Relaxed point defects in AgHg2GaSe4 (I-42m)

Each is one defect in a periodic cell, named by the atoms that it adds and removes. Nearby atoms may have rearranged, and its site needn't be the most stable one. Unless it was free, the lattice is the bulk crystal's, which may come from another functional.

One Ag vacancy (Ag5Ga6Hg12Se24), relaxed in r2SCAN+rVV10:
47
Lattice="-9.0948 3.0316 -5.8067 -3.0316 -9.0948 5.8067 12.1264 24.2528 0" pbc="T T T"
Se -4.632 10.699 -4.487
Se -1.401 13.583 -4.424
Se 1.403 22.817 -4.433
Hg -9.017 0.098 -3.013
Hg -6.161 2.941 -2.998
Hg -3.023 6.063 -2.905
Hg -3.021 12.117 -2.9
Hg -0.057 15.242 -2.776
Hg 2.945 18.278 -2.808
Se -7.698 -1.587 -1.381
Se -4.468 1.653 -1.373
Se 1.647 13.715 -1.351
Se -1.606 4.453 -1.343
Se -4.455 7.671 -1.323
Se -1.585 10.498 -1.345
Se 4.461 16.586 -1.34
Se 1.509 19.701 -1.138
Ga -9.112 -3.028 -0.037
Ag -6.043 -0.002 -0.047
Ga -3.035 3.043 0.027
Ag 0 6.062 0.002
Ga -3.019 9.09 0.025
Ga 3.02 9.094 -0.018
Ag 6.045 12.11 0.01
Ag -0.003 12.151 0.004
Ga 3.045 15.158 0.029
Ag 6.049 18.185 0.038
Ga 9.099 21.221 -0.006
Se -1.528 1.517 1.129
Se 1.518 16.67 1.123
Se -7.69 -4.436 1.346
Se -4.457 -1.598 1.34
Se 1.605 4.451 1.347
Se -1.6 7.664 1.373
Se 1.584 10.498 1.353
Se 4.493 13.763 1.384
Se 7.682 16.581 1.37
Hg -2.944 0.091 2.815
Hg -0.108 2.943 2.81
Hg 3.029 6.064 2.902
Hg 3.029 12.128 2.885
Hg 6.169 15.094 3.033
Hg 9.195 18.109 2.991
Se -1.431 -1.428 4.44
Se 1.411 1.424 4.442
Se 4.631 10.694 4.474
Se 7.584 13.633 4.688

One Se vacancy (Ag6Ga6Hg12Se23), relaxed in r2SCAN+rVV10:
47
Lattice="-9.0948 3.0316 -5.8067 -3.0316 -9.0948 5.8067 12.1264 24.2528 0" pbc="T T T"
Se -4.575 10.661 -4.542
Se 1.354 22.782 -4.467
Se 4.987 25.768 -4.277
Hg -8.921 -0.067 -3.335
Hg -0.06 15.289 -2.97
Hg 3.098 18.281 -3.024
Hg -3.154 12.182 -2.912
Se -4.56 1.921 -1.579
Hg -7.108 4.079 -1.638
Se -4.24 7.687 -1.515
Se -7.665 -1.555 -1.357
Se -1.604 10.616 -1.36
Se 1.612 13.835 -1.381
Se 1.665 19.796 -1.356
Se -1.591 4.548 -1.35
Se 4.508 16.708 -1.35
Ag -5.871 0.108 -0.234
Ag 0.109 6.24 -0.163
Ga -3.025 2.999 -0.113
Ga -9.023 -3.031 0.001
Ag -5.739 6.222 0.021
Ga 3.072 9.024 -0.027
Ga -3.028 9.163 -0.039
Ag 0.04 12.19 -0.014
Ga 3.081 15.251 -0.031
Ga 9.144 21.258 -0.032
Ag 0.24 18.04 0.106
Ag 5.892 18.393 0.262
Se -1.571 1.573 1.246
Se 1.709 4.631 1.24
Se 1.758 10.585 1.229
Se 4.523 13.691 1.203
Se -4.434 -1.564 1.28
Se -4.428 4.412 1.334
Se -1.567 7.728 1.268
Se 7.619 16.591 1.305
Se -8.077 -4.534 1.623
Hg -6.009 -3.274 2.521
Hg -0.249 3.469 2.458
Hg 3.099 12.243 2.94
Hg 5.881 15.232 2.948
Hg -3.064 0.041 2.961
Hg 3.086 6.113 3.044
Hg 8.992 18.082 2.999
Se -1.236 -1.385 4.254
Se 4.591 10.721 4.542
Se 7.493 13.659 4.468
